Relaxed structures from a DFT study of F on O's site in amorphous In-Ga oxide (In:Ga = 1:2)

They can include metastable forms and reference structures, such as a clean host or a free molecule. Learned potentials proposed many of the starting structures, and made any amorphous part.

A periodic cell (FGa48In24O107, charge +1), relaxed in r2SCAN:
180
Lattice="13.1128 0 0 0 13.1128 0 0 0 13.1128" pbc="T T T"
O 12.433 12.562 0.032
Ga 6.153 8.593 0.109
O 7.715 11.725 0.053
Ga 2.015 6.874 0.186
In 7.038 5.059 0.39
O 11.34 7.202 0.439
In 11.688 10.637 0.376
O 1.992 11.027 0.356
O 8.058 3.188 0.617
In 12.811 3.928 0.578
O 10.727 4.206 0.567
O 3.384 5.788 0.631
Ga 1.093 12.664 0.649
In 9.344 7.711 0.812
O 3.003 2.732 0.937
O 7.712 8.943 1.032
O 5.847 0.705 1.104
In 11.241 0.938 1.106
O 4.669 8.816 1.145
In 3.969 10.976 1.322
F 1.056 7.787 1.489
O 10.181 9.719 1.525
Ga 4.182 1.444 1.569
O 12.933 2.076 1.615
Ga 9.353 3.759 1.826
In 8.428 10.934 1.832
O 3.363 12.974 1.991
In 3.884 4.34 2.096
O 8.28 5.287 2.148
Ga 12.009 6.861 2.1
O 12.916 5.303 2.17
O 5.526 5.832 2.277
O 12.665 10.294 2.39
O 10.811 12.474 2.414
O 10.111 2.24 2.467
O 5.822 11.265 2.5
O 0.649 12.837 2.499
Ga 4.717 7.598 2.582
O 8.239 12.916 2.563
Ga 6.451 13.058 2.715
O 10.247 7.383 2.832
O 4.724 2.602 2.949
O 2.844 10.441 3.032
Ga 11.121 9.288 3.133
In 1.339 9.111 3.154
Ga 0.184 1.521 3.38
O 3.072 7.426 3.379
O 12.575 8.023 3.497
Ga 12.282 11.852 3.46
O 2.385 4.151 3.572
Ga 0.65 4.679 3.634
Ga 6.86 5.348 3.563
O 5.883 8.429 3.77
O 8.104 10.134 3.793
In 2.353 12.402 3.764
In 9.758 0.715 3.87
Ga 6.241 10.218 3.974
O 12.78 3.196 4.114
O 7.103 3.585 4.058
O 1.828 1.338 4.321
O 12.039 0.483 4.432
O 5.986 0.553 4.394
Ga 9.606 6.578 4.409
O 7.8 6.622 4.537
O 10.824 10.543 4.457
Ga 5.737 2.396 4.589
O 10.013 4.79 4.598
Ga 2.635 2.855 4.921
O 0.462 5.846 4.958
O 5.415 5.834 5.013
Ga 9.104 10.996 5.048
O 0.377 11.423 4.955
Ga 11.32 3.552 5.171
Ga 3.059 7.425 5.236
O 1.549 8.579 5.302
O 8.655 12.742 5.285
O 10.059 2.229 5.434
Ga 6.264 7.472 5.399
O 4.326 3.189 5.582
O 10.514 7.625 5.643
In 12.678 7.552 5.637
O 6.052 11.043 5.601
O 2.909 11.777 5.603
In 8.437 3.454 5.681
O 4.545 8.277 5.984
Ga 6.968 0.092 6.188
O 6.841 2.052 6.292
Ga 4.367 4.971 6.265
O 2.773 5.914 6.257
In 12.761 12.841 6.327
O 1.731 3.438 6.449
Ga 4.491 11.536 6.424
In 1.543 10.286 6.487
O 12.166 4.226 6.631
Ga 0.941 5.119 6.629
O 9.139 10.255 6.768
O 7.24 7.898 6.931
Ga 10.538 8.99 6.958
O 7.686 4.675 7.121
O 12.364 9.064 7.072
O 5.087 13.079 7.19
O 0.03 6.499 7.497
O 10.976 12.787 7.504
O 13.05 1.334 7.595
O 3.545 10.357 7.609
Ga 4.669 8.809 7.736
O 7.8 12.531 7.767
O 4.978 4.767 7.948
Ga 7.725 9.439 7.909
O 0.937 11.654 7.936
Ga 1.311 2.477 7.993
In 8.467 6.343 7.966
In 6.368 3.233 8.154
O 9.527 8.115 8.298
Ga 9.508 11.805 8.329
Ga 11.781 4.307 8.396
O 6.01 9.875 8.423
Ga 4.141 0.67 8.625
O 1.599 8.989 8.6
Ga 11.562 0.987 8.701
O 2.724 1.732 8.739
O 10.05 5.027 8.694
O 4.361 7.313 8.666
Ga 0.135 7.861 8.728
O 8.159 2.344 8.775
O 0.499 3.988 8.854
O 10.909 10.513 8.897
O 11.077 2.681 9.095
Ga 2.486 10.723 9.231
O 5.576 1.59 9.364
Ga 9.41 3.42 9.409
O 8.522 10.295 9.395
In 7.437 0.506 9.522
Ga 5.383 5.842 9.481
In 12.696 11.256 9.483
O 7.174 6.632 9.646
Ga 10.165 9.039 9.827
O 3.685 12.319 9.809
O 11.858 8.237 9.941
O 9.453 13.018 9.86
In 2.907 7.706 10.139
O 12.115 0.032 10.209
O 6.064 4.114 10.191
O 0.999 6.764 10.153
O 3.604 9.683 10.328
In 5.383 10.61 10.339
O 1.243 10.949 10.648
In 0.858 4.687 10.806
O 6.708 12.103 10.8
O 4.282 6.293 10.93
O 11.727 5.33 11.07
Ga 5.558 2.637 11.177
O 9.235 3.566 11.225
O 2.821 3.951 11.311
Ga 7.724 7.288 11.266
Ga 10.633 12.869 11.295
O 9.192 8.515 11.369
O 6.543 9.274 11.538
In 8.289 10.601 11.506
Ga 3.47 12.948 11.582
O 7.042 1.432 11.685
In 12.45 7.283 11.716
O 4.151 1.568 11.755
O 10.345 11.136 11.875
Ga 10.241 4.92 12.029
O 0.539 2.994 12.082
Ga 4.069 5.001 12.149
O 2.354 8.263 12.192
Ga 1.447 9.875 12.155
Ga 8.606 2.198 12.329
Ga 2.352 2.408 12.318
O 1.973 0.51 12.436
O 8.847 6.097 12.447
O 12.841 9.289 12.43
O 10.042 1.047 12.508
O 4.677 11.845 12.521
O 6.455 6.87 12.612
Ga 6.362 12.873 12.622
O 0.657 5.808 12.722
O 5.396 3.926 12.827

A periodic cell (FGa48In24O107, charge +1), relaxed in HSE06:
180
Lattice="13.1128 0 0 0 13.1128 0 0 0 13.1128" pbc="T T T"
O 7.695 11.688 0.046
O 12.421 12.549 0.05
Ga 6.165 8.595 0.114
Ga 2.024 6.876 0.173
O 2.001 11.039 0.34
In 7.033 5.062 0.377
O 11.345 7.224 0.441
In 11.687 10.625 0.372
O 8.054 3.2 0.584
In 12.787 3.934 0.58
O 10.715 4.222 0.579
O 3.375 5.772 0.619
Ga 1.079 12.656 0.638
In 9.356 7.705 0.821
O 3.031 2.731 0.935
O 7.73 8.926 1.03
O 5.864 0.701 1.108
In 11.229 0.937 1.107
O 4.691 8.829 1.158
In 3.967 10.992 1.33
F 1.093 7.793 1.492
O 10.189 9.725 1.537
Ga 4.208 1.452 1.577
O 12.893 2.089 1.625
Ga 9.331 3.749 1.81
In 8.421 10.913 1.821
O 3.408 12.983 2.024
In 3.873 4.345 2.096
O 8.248 5.265 2.139
Ga 12.006 6.866 2.098
O 12.912 5.31 2.161
O 5.5 5.84 2.294
O 10.07 2.225 2.449
O 12.671 10.311 2.396
O 10.826 12.503 2.436
O 5.813 11.265 2.511
O 0.665 12.854 2.494
Ga 4.724 7.612 2.596
O 8.245 12.88 2.561
Ga 6.46 13.047 2.715
O 10.253 7.366 2.821
O 4.738 2.625 2.94
O 2.81 10.466 3.011
Ga 11.136 9.306 3.133
In 1.343 9.114 3.152
Ga 0.178 1.535 3.38
O 3.08 7.46 3.392
O 12.578 8.038 3.485
Ga 12.298 11.872 3.456
O 2.372 4.157 3.562
Ga 0.64 4.691 3.627
Ga 6.847 5.354 3.562
O 5.881 8.437 3.79
O 8.105 10.146 3.789
In 2.361 12.428 3.754
In 9.752 0.713 3.859
Ga 6.249 10.223 3.978
O 12.769 3.213 4.109
O 7.093 3.6 4.078
O 1.827 1.358 4.308
O 12.051 0.499 4.438
O 6.018 0.571 4.388
Ga 9.604 6.575 4.399
O 7.801 6.628 4.52
O 10.823 10.548 4.454
Ga 5.734 2.404 4.587
O 10.003 4.794 4.614
Ga 2.621 2.872 4.921
O 0.446 5.859 4.946
O 5.431 5.837 5.024
Ga 9.108 10.998 5.046
O 0.37 11.451 4.974
Ga 11.311 3.558 5.169
Ga 3.062 7.441 5.243
O 1.55 8.604 5.304
O 8.662 12.743 5.277
O 10.045 2.239 5.409
Ga 6.273 7.471 5.408
O 4.315 3.198 5.565
O 10.532 7.623 5.61
In 12.691 7.571 5.638
O 6.05 11.045 5.597
O 2.928 11.781 5.575
In 8.431 3.459 5.676
O 4.55 8.265 6
Ga 6.984 0.109 6.19
O 2.776 5.912 6.229
O 6.84 2.062 6.3
Ga 4.37 4.975 6.258
In 12.734 12.853 6.323
Ga 4.498 11.542 6.42
O 1.717 3.448 6.45
In 1.566 10.324 6.46
O 12.163 4.225 6.629
Ga 0.938 5.129 6.606
O 9.144 10.239 6.761
O 7.261 7.887 6.934
Ga 10.519 8.955 6.934
O 12.337 9.05 7.084
O 7.734 4.652 7.154
O 5.091 13.074 7.194
O 0.06 6.509 7.48
O 10.988 12.769 7.529
O 13.063 1.311 7.61
O 3.538 10.36 7.591
Ga 4.65 8.808 7.746
O 7.816 12.54 7.763
O 5.01 4.773 7.927
Ga 7.718 9.44 7.895
O 0.951 11.627 7.946
Ga 1.308 2.482 7.995
In 8.466 6.331 7.997
In 6.375 3.229 8.162
O 9.54 8.093 8.292
Ga 11.776 4.277 8.389
O 6.003 9.863 8.418
Ga 9.51 11.79 8.354
Ga 4.142 0.662 8.629
O 1.606 8.97 8.618
Ga 11.578 0.974 8.712
O 2.74 1.738 8.691
O 10.063 5.016 8.714
O 4.355 7.31 8.671
Ga 0.142 7.849 8.734
O 8.143 2.338 8.816
O 0.474 3.961 8.883
O 10.911 10.521 8.961
O 11.058 2.658 9.068
Ga 2.477 10.709 9.224
O 5.581 1.578 9.361
Ga 9.409 3.412 9.411
O 8.515 10.287 9.374
In 7.428 0.489 9.518
Ga 5.374 5.836 9.477
In 12.704 11.263 9.479
O 7.172 6.617 9.659
Ga 10.18 9.013 9.815
O 3.671 12.322 9.814
O 11.865 8.207 9.945
O 9.43 12.991 9.882
In 2.903 7.701 10.135
O 12.1 0.018 10.221
O 6.039 4.1 10.176
O 1.006 6.747 10.156
O 3.62 9.676 10.297
In 5.391 10.592 10.331
O 1.237 10.93 10.642
In 0.848 4.685 10.818
O 6.698 12.088 10.794
O 4.27 6.28 10.921
O 11.729 5.329 11.109
Ga 5.559 2.623 11.168
O 9.248 3.56 11.225
O 2.803 3.95 11.317
Ga 7.72 7.298 11.268
O 9.184 8.52 11.342
Ga 10.617 12.858 11.304
O 6.549 9.272 11.541
In 8.291 10.598 11.486
Ga 3.471 12.953 11.584
O 7.039 1.416 11.686
O 4.139 1.575 11.738
In 12.454 7.276 11.721
O 10.321 11.145 11.916
Ga 10.23 4.922 12.037
O 0.542 3.011 12.111
Ga 4.065 4.99 12.139
O 2.355 8.267 12.181
Ga 1.444 9.875 12.156
Ga 8.602 2.192 12.313
Ga 2.352 2.412 12.331
O 12.844 9.287 12.436
O 1.978 0.515 12.451
O 10.041 1.048 12.51
O 8.849 6.11 12.454
O 4.671 11.862 12.535
O 6.462 6.875 12.616
Ga 6.362 12.857 12.625
O 0.658 5.823 12.723
O 5.407 3.936 12.805

A periodic cell (FGa48In24O107, charge -1), relaxed in r2SCAN:
180
Lattice="13.1128 0 0 0 13.1128 0 0 0 13.1128" pbc="T T T"
Ga 6.126 8.634 0.046
O 7.728 11.776 0.018
O 2.007 11.114 0.267
In 6.987 5.076 0.44
O 11.262 7.214 0.445
In 11.641 10.71 0.359
O 10.698 4.087 0.451
O 8.03 3.205 0.59
Ga 1.904 7.099 0.56
Ga 1.041 12.702 0.579
In 12.803 4.029 0.683
O 3.431 5.96 0.692
In 9.288 7.763 0.779
O 3.1 2.732 0.951
O 7.668 8.993 0.997
O 5.884 0.743 1.116
In 11.23 1.018 1.063
O 4.684 8.83 1.136
In 3.964 11.004 1.317
O 10.134 9.757 1.479
Ga 4.235 1.479 1.649
O 12.91 2.104 1.644
Ga 9.36 3.769 1.77
F 1.478 4.627 1.756
In 8.383 10.947 1.808
Ga 11.797 6.805 2.146
O 3.478 12.979 2.101
In 3.703 4.419 2.202
O 8.318 5.285 2.151
O 5.598 5.79 2.247
O 12.627 10.337 2.295
O 10.828 12.525 2.349
O 0.669 12.86 2.438
O 10.086 2.26 2.454
O 12.289 5.136 2.465
Ga 4.777 7.548 2.52
O 5.857 11.251 2.483
In 1.456 8.788 2.62
O 8.243 12.911 2.574
Ga 6.452 13.054 2.717
O 10.119 7.475 2.847
O 2.766 10.361 2.925
O 4.74 2.686 2.986
Ga 11.135 9.329 3.063
Ga 0.207 1.519 3.38
O 3.203 7.22 3.383
O 12.548 8.028 3.371
Ga 12.288 11.86 3.403
Ga 0.681 4.676 3.534
Ga 6.878 5.312 3.574
In 2.307 12.302 3.73
O 5.89 8.408 3.76
O 8.109 10.133 3.782
In 9.788 0.725 3.85
O 2.47 4.196 3.903
Ga 6.25 10.196 3.966
O 7.141 3.56 4.071
O 12.896 3.172 4.195
O 12.031 0.485 4.393
O 5.992 0.558 4.391
O 1.821 1.27 4.389
Ga 9.598 6.608 4.433
O 10.832 10.585 4.394
Ga 5.736 2.409 4.602
O 7.792 6.6 4.557
O 10.016 4.83 4.698
O 0.462 5.853 4.886
O 0.385 11.482 4.91
O 5.433 5.775 5.018
Ga 9.12 11.007 5.015
Ga 2.611 2.778 5.061
Ga 11.377 3.599 5.145
Ga 3.058 7.423 5.208
O 1.575 8.563 5.177
O 8.678 12.755 5.273
O 10.123 2.251 5.409
Ga 6.247 7.439 5.395
In 12.731 7.607 5.532
O 2.937 11.666 5.539
O 10.549 7.658 5.623
O 6.061 11.042 5.587
O 4.343 3.103 5.696
In 8.484 3.446 5.685
O 4.559 8.251 5.987
Ga 6.971 0.088 6.153
Ga 4.32 4.941 6.241
O 6.874 2.039 6.278
O 2.769 5.949 6.291
In 12.793 12.886 6.287
In 1.499 10.243 6.39
Ga 4.49 11.509 6.418
O 1.769 3.462 6.584
O 12.214 4.227 6.646
Ga 0.951 5.147 6.552
O 9.145 10.259 6.737
O 7.257 7.901 6.912
Ga 10.583 9.019 6.939
O 12.408 9.14 6.954
O 7.724 4.662 7.131
O 5.05 13.07 7.173
O 0.041 6.533 7.44
O 10.984 12.774 7.462
O 13.045 1.347 7.599
O 3.542 10.343 7.606
Ga 4.644 8.793 7.739
O 7.781 12.522 7.74
O 4.986 4.799 7.918
In 8.489 6.357 7.935
Ga 7.713 9.454 7.876
O 0.95 11.639 7.868
Ga 1.278 2.505 8.095
In 6.348 3.236 8.104
O 9.579 8.109 8.269
Ga 9.499 11.801 8.284
Ga 11.798 4.31 8.407
O 5.997 9.876 8.401
Ga 4.125 0.67 8.621
O 1.595 8.98 8.566
Ga 11.529 0.987 8.659
O 8.152 2.339 8.721
O 10.069 5.048 8.688
O 4.351 7.325 8.704
Ga 0.181 7.813 8.742
O 2.672 1.676 8.795
O 10.903 10.492 8.831
O 11.037 2.677 9.044
O 0.449 3.96 8.989
Ga 2.446 10.678 9.188
O 5.565 1.605 9.318
Ga 9.381 3.439 9.35
O 8.522 10.291 9.36
In 12.683 11.265 9.394
In 7.425 0.525 9.489
Ga 5.389 5.838 9.473
O 7.195 6.639 9.618
Ga 10.176 9.032 9.807
O 3.693 12.319 9.817
O 9.451 13.024 9.809
O 11.896 8.268 9.943
O 6.107 4.121 10.118
O 12.1 0.029 10.159
O 1.022 6.76 10.154
In 2.933 7.695 10.236
O 3.57 9.7 10.345
In 5.336 10.669 10.294
O 1.2 10.948 10.594
O 6.701 12.133 10.767
In 0.825 4.752 10.915
O 4.349 6.313 10.954
O 11.74 5.399 11.066
Ga 5.542 2.716 11.172
O 9.214 3.591 11.163
Ga 7.773 7.213 11.249
O 9.168 8.52 11.339
Ga 10.625 12.883 11.263
O 2.799 4.048 11.383
O 6.486 9.363 11.511
In 8.255 10.62 11.467
Ga 3.465 13.009 11.574
O 7.022 1.469 11.655
O 4.125 1.635 11.689
In 12.474 7.35 11.768
O 10.322 11.142 11.816
Ga 10.251 4.921 11.98
Ga 1.44 9.903 12.123
O 0.538 3.07 12.181
O 2.27 8.263 12.219
Ga 8.592 2.24 12.287
Ga 4.016 5.118 12.251
O 1.973 0.579 12.438
Ga 2.36 2.48 12.369
O 8.854 6.081 12.428
O 10.013 1.065 12.463
O 12.827 9.347 12.468
O 4.678 11.922 12.529
O 6.502 6.911 12.608
Ga 6.365 12.921 12.607
O 5.399 3.987 12.736
O 0.607 5.981 12.857
O 12.391 12.629 13.064

A periodic cell (FGa48In24O107, charge -1), relaxed in HSE06:
180
Lattice="13.1128 0 0 0 13.1128 0 0 0 13.1128" pbc="T T T"
Ga 6.133 8.635 0.046
O 7.71 11.738 0.012
In 11.636 10.689 0.347
O 2.007 11.109 0.267
In 6.961 5.09 0.441
O 10.683 4.115 0.479
Ga 1.915 7.093 0.542
O 11.266 7.25 0.453
O 8.016 3.232 0.558
Ga 1.026 12.687 0.565
In 12.781 4.036 0.687
O 3.415 5.931 0.686
In 9.296 7.752 0.81
O 3.127 2.713 0.942
O 7.68 8.97 0.996
O 5.902 0.732 1.125
In 11.209 1.016 1.06
O 4.701 8.836 1.148
In 3.96 11.012 1.327
O 10.136 9.765 1.492
O 12.859 2.113 1.643
Ga 4.26 1.474 1.65
F 1.471 4.54 1.746
Ga 9.327 3.77 1.76
In 8.376 10.926 1.798
O 8.283 5.28 2.144
Ga 11.823 6.843 2.144
O 3.513 12.979 2.119
In 3.701 4.398 2.183
O 5.577 5.799 2.257
O 12.617 10.372 2.283
O 10.029 2.248 2.429
O 12.327 5.182 2.45
O 10.827 12.561 2.368
O 0.679 12.88 2.428
Ga 4.781 7.561 2.538
O 5.843 11.246 2.498
In 1.478 8.795 2.585
O 8.241 12.873 2.577
Ga 6.456 13.037 2.726
O 10.136 7.471 2.843
O 2.733 10.39 2.916
O 4.748 2.69 2.98
Ga 11.151 9.359 3.066
Ga 0.203 1.545 3.365
O 3.198 7.285 3.395
O 12.567 8.069 3.367
Ga 12.296 11.892 3.382
Ga 0.69 4.702 3.527
Ga 6.865 5.327 3.578
In 2.314 12.343 3.717
In 9.771 0.73 3.834
O 5.899 8.408 3.775
O 8.112 10.145 3.781
O 2.482 4.234 3.893
Ga 6.259 10.192 3.969
O 7.131 3.579 4.087
O 12.891 3.201 4.172
O 1.829 1.312 4.344
O 12.036 0.516 4.384
O 6.023 0.573 4.394
Ga 9.605 6.609 4.423
O 10.834 10.608 4.391
Ga 5.737 2.417 4.601
O 7.801 6.604 4.556
O 10.013 4.833 4.686
O 0.465 5.877 4.881
O 0.378 11.531 4.921
Ga 2.609 2.809 5.043
O 5.45 5.786 5.025
Ga 9.126 11.016 5.013
Ga 11.371 3.607 5.125
Ga 3.063 7.438 5.223
O 1.587 8.581 5.23
O 8.683 12.763 5.267
O 10.108 2.266 5.376
Ga 6.262 7.443 5.408
In 12.754 7.632 5.542
O 2.955 11.708 5.515
O 10.574 7.656 5.59
O 6.054 11.022 5.586
O 4.338 3.118 5.677
In 8.481 3.462 5.675
O 4.572 8.236 6.001
Ga 6.986 0.114 6.162
Ga 4.335 4.948 6.238
O 6.879 2.057 6.289
O 2.781 5.945 6.279
In 1.521 10.307 6.334
In 12.731 12.908 6.264
Ga 4.495 11.508 6.416
Ga 0.954 5.157 6.534
O 1.75 3.466 6.568
O 12.21 4.225 6.627
O 9.154 10.248 6.729
O 7.277 7.906 6.924
Ga 10.575 8.989 6.915
O 12.39 9.146 6.957
O 7.776 4.649 7.16
O 5.063 13.056 7.177
O 0.057 6.531 7.434
O 10.991 12.756 7.483
O 13.063 1.304 7.612
O 3.51 10.326 7.569
Ga 4.625 8.793 7.746
O 7.797 12.529 7.737
Ga 7.683 9.488 7.846
O 5.026 4.806 7.9
O 0.984 11.566 7.908
In 8.495 6.355 7.965
Ga 1.281 2.5 8.079
In 6.365 3.238 8.122
O 9.624 8.074 8.258
Ga 9.5 11.781 8.311
Ga 11.795 4.276 8.381
O 5.972 9.894 8.385
Ga 4.136 0.661 8.624
Ga 11.546 0.966 8.676
O 2.692 1.679 8.738
O 10.091 5.035 8.705
O 4.362 7.326 8.713
O 1.621 8.899 8.674
O 8.142 2.338 8.77
Ga 0.189 7.763 8.775
O 10.903 10.498 8.899
O 11.024 2.65 9.007
O 0.426 3.922 8.997
Ga 2.421 10.639 9.175
O 5.577 1.596 9.312
O 8.509 10.281 9.329
Ga 9.392 3.433 9.356
In 12.691 11.256 9.408
In 7.42 0.513 9.488
Ga 5.382 5.835 9.475
O 7.201 6.615 9.634
Ga 10.192 8.996 9.792
O 3.703 12.325 9.823
O 9.436 13.005 9.823
O 11.902 8.23 9.957
O 6.077 4.109 10.117
O 12.086 0.008 10.174
O 1.02 6.704 10.178
In 2.917 7.694 10.221
O 3.588 9.698 10.317
In 5.334 10.671 10.289
O 1.201 10.94 10.602
O 6.7 12.124 10.764
In 0.803 4.724 10.922
O 4.319 6.296 10.939
O 11.74 5.391 11.119
Ga 5.538 2.704 11.174
O 9.232 3.586 11.168
Ga 7.778 7.213 11.254
O 9.155 8.526 11.303
Ga 10.607 12.874 11.273
O 2.772 4.033 11.391
In 8.252 10.61 11.445
O 6.481 9.377 11.518
Ga 3.468 13.011 11.571
O 7.014 1.458 11.665
O 4.112 1.638 11.673
In 12.479 7.334 11.783
O 10.294 11.151 11.85
Ga 10.236 4.924 12
Ga 1.437 9.897 12.125
O 0.529 3.07 12.203
Ga 3.998 5.104 12.236
O 2.27 8.262 12.205
Ga 8.581 2.242 12.279
O 1.974 0.571 12.443
Ga 2.35 2.472 12.379
O 8.857 6.101 12.442
O 10.004 1.069 12.464
O 12.827 9.341 12.466
O 4.673 11.937 12.546
O 6.498 6.913 12.599
Ga 6.368 12.904 12.614
O 5.394 3.997 12.728
O 0.602 5.985 12.88
O 12.374 12.613 13.079
